Relaxed surfaces of La4Si4O13 (P-1)

Miller indices refer to the conventional cell with roughly a = 6.8 Å, b = 7.0 Å, c = 12.3 Å, alpha = 85.1°, beta = 88.0°, gamma = 88.0°. A slab's termination, or an adsorbate's site, needn't be the most stable one. Unless it was free, the lattice is the bulk crystal's, which may come from another functional.

A (001) slab (8 La, 26 O and 8 Si atoms), relaxed in r2SCAN with the first 16 atoms held:
42
Lattice="6.8339 0 0 0.2403 6.9823 0 0 0 26.382" pbc="T T F"
O 4.97 0.6 11.013
O 2.484 4.746 10.95
Si 6.143 6.326 11.475
Si 1.911 3.424 11.656
La 5.552 2.794 12.08
O 3.092 2.468 12.228
La 2.988 6.808 12.176
O 0.608 6.817 12.274
O 5.211 5.383 12.428
O 0.874 3.678 12.879
O 3.246 0.744 14.396
O 5.18 3.181 14.418
O 2.427 5.428 14.461
La 6.71 5.576 14.61
La 2.663 2.999 14.749
O 6.561 0.924 14.918
O 6.832 4.42 7.864
O 2.459 2.577 8.361
O 4.472 5.67 8.413
O 0.053 1.127 8.49
La 4.575 1.179 8.701
La 2.043 5.022 8.692
Si 5.662 4.677 8.93
Si 1.393 1.653 9.186
O 2.306 0.38 9.701
O 5.057 3.344 9.665
O 6.547 5.475 10.133
O 0.996 2.57 10.555
Si 6.056 2.31 15.549
Si 3.176 6.512 15.458
O 0.549 3.317 15.828
O 4.615 5.871 15.902
O 3.392 3.166 17.084
O 0.419 5.819 17.156
Si 1.772 6.723 17.479
Si 4.825 2.475 17.572
O 1.21 1.214 18.036
La 1.257 3.51 18.136
La 4.939 5.905 18.178
O 4.578 1.143 18.434
O 5.68 3.594 18.457
O 2.57 5.709 18.525

A (010) slab (16 La, 52 O and 16 Si atoms), relaxed in r2SCAN:
84
Lattice="6.8339 0 0 -0.4417 12.3034 0 0 0 29.5988" pbc="T T F"
O 4.028 9.628 7.82
O 2.606 6.452 7.995
O 5.936 1.713 8.382
La 4.494 7.558 8.648
O 0.139 7.541 8.737
Si 1.464 6.663 9.093
Si 4.126 10.624 9.078
Si 5.795 0.391 9.299
O 1.003 5.168 9.734
O 2.623 10.95 9.693
O 3.059 3.315 9.754
La 5.436 3.451 9.937
O -0.045 12.138 9.912
La 2.487 0.961 10.02
O 4.964 9.658 10.182
O 2.183 7.528 10.317
La 0.681 9.573 10.281
O 4.947 5.884 10.496
O 4.949 1.058 10.591
Si 1.833 4.004 10.572
O 0.757 2.787 10.793
O 6.406 7.771 11.817
Si 5.401 6.482 11.911
O 2.331 4.616 11.985
O 2.239 0.957 12.356
O 5.036 3.064 12.53
O 2.09 9.301 12.458
O -0.075 10.711 12.457
La 6.481 0.883 12.592
La 4.603 9.518 12.613
O 6.352 5.376 12.734
La 1.752 6.847 12.655
O 4.197 6.962 12.901
O 4.024 11.78 12.939
Si 1.2 10.312 13.449
Si 2.556 12.26 13.448
Si 5.959 3.969 13.52
La 2.797 3.246 13.95
O 0.426 3.142 13.96
O 3.19 0.964 14.721
O 0.695 9.51 14.739
O 5.016 4.33 14.807
O 2.337 5.608 14.792
O 6.658 0.428 14.86
O 4.164 8.973 14.878
La 4.556 6.692 15.649
O 0.093 6.795 15.639
Si 1.395 5.968 16.078
Si 5.712 11.929 16.15
Si 4.356 9.981 16.151
O 3.157 2.975 16.698
O 2.888 10.461 16.66
La 5.602 3.091 16.943
O 1.002 4.562 16.865
La 2.751 0.42 16.985
La 0.872 9.054 17.007
O 5.264 0.636 17.141
O 2.317 6.874 17.068
O 0.153 11.53 17.141
O 5.114 8.981 17.242
O 5.022 5.322 17.613
Si 1.952 3.455 17.688
O 0.947 2.167 17.782
O -0.238 7.15 18.805
Si 5.52 5.934 19.027
O 2.405 8.879 19.008
O 2.407 4.054 19.102
La 6.673 0.365 19.318
O 5.17 2.409 19.281
O 2.39 0.28 19.417
La 4.867 8.976 19.579
La 1.918 6.486 19.662
O 0.123 10.103 19.687
O 4.294 6.623 19.845
O 6.351 4.769 19.865
O 4.289 11.291 19.906
Si 1.558 9.546 20.299
Si 5.89 3.275 20.506
Si 2.786 11.617 20.521
O 0.381 2.396 20.862
La 2.859 2.379 20.951
O 1.417 8.224 21.217
O 4.748 3.485 21.604
O 3.326 0.31 21.779

A (100) slab (16 La, 52 O and 16 Si atoms), relaxed in r2SCAN:
84
Lattice="6.9864 0 0 1.0568 12.2659 0 0 0 28.2276" pbc="T T F"
O 1.008 1.926 7.407
O 3.769 0.743 7.55
Si 2.287 1.154 8.132
O 5.989 3.993 8.255
La 1.441 4.286 8.402
O 3.647 5.49 8.43
La 5.734 1.54 8.543
O 0.954 6.854 8.602
O 5.549 8.351 8.668
O 3.212 10.172 8.819
O 2.731 2.426 9.121
La 3.14 7.88 9.068
Si 4.934 4.832 9.169
O 7.817 11.499 9.273
Si 2.482 11.562 9.338
Si 6.652 7.417 9.424
O 5.783 6.074 9.939
La 5.626 10.458 9.969
O 4.538 3.893 10.428
O 4.764 0.762 10.66
O 1.442 4.411 10.721
O 7.165 8.337 10.679
O 3.18 11.779 10.842
O 0.171 1.857 11.01
O 4.005 8.852 11.161
La 2.686 2.138 11.411
O 2.911 6.558 11.408
Si 5.911 1.192 11.791
Si 2.03 5.257 11.949
La 5.599 4.685 12.312
Si 3.785 7.693 12.268
O 5.839 10.522 12.438
O 5.153 2.312 12.757
O 5.138 7.017 12.795
O 2.945 4.313 12.903
O 0.801 5.803 12.862
La 3.453 10.844 13.006
La 7.21 8.257 13.087
Si 6.919 11.537 13.202
O 2.867 8.33 13.441
O 1.169 10.507 13.468
O 2.422 0.912 13.585
O 6.326 12.031 14.643
O 0.593 2.437 14.759
O 5.881 4.613 14.787
Si 1.83 1.406 15.026
La 1.539 4.687 15.14
La 5.296 2.099 15.221
O 5.804 8.631 15.324
O 3.611 5.926 15.432
O 0.961 7.14 15.365
O 3.596 10.632 15.47
O 2.91 2.422 15.789
La 3.15 8.258 15.916
Si 4.964 5.25 15.96
Si 6.718 7.686 16.279
Si 2.837 11.751 16.436
O 5.838 6.386 16.82
La 6.062 10.806 16.816
O 4.743 4.091 17.067
O 1.591 11.086 17.217
O 5.568 1.164 17.385
O 1.584 4.606 17.549
O 7.306 8.532 17.506
O 3.985 12.181 17.568
O 4.211 9.05 17.8
La 3.123 2.486 18.258
O 2.966 6.869 18.289
Si 2.096 5.526 18.804
Si 6.267 1.382 18.889
O 0.932 1.444 18.955
Si 3.814 8.111 19.059
O 6.018 10.517 19.106
La 5.608 5.064 19.16
O 5.537 2.771 19.409
O 3.2 4.593 19.559
O 0.808 6.089 19.626
La 3.014 11.404 19.685
O 5.102 7.454 19.798
La 7.307 8.658 19.826
O 2.759 8.95 19.973
Si 6.461 11.789 20.096
O 4.98 12.2 20.677
O 7.74 11.017 20.821
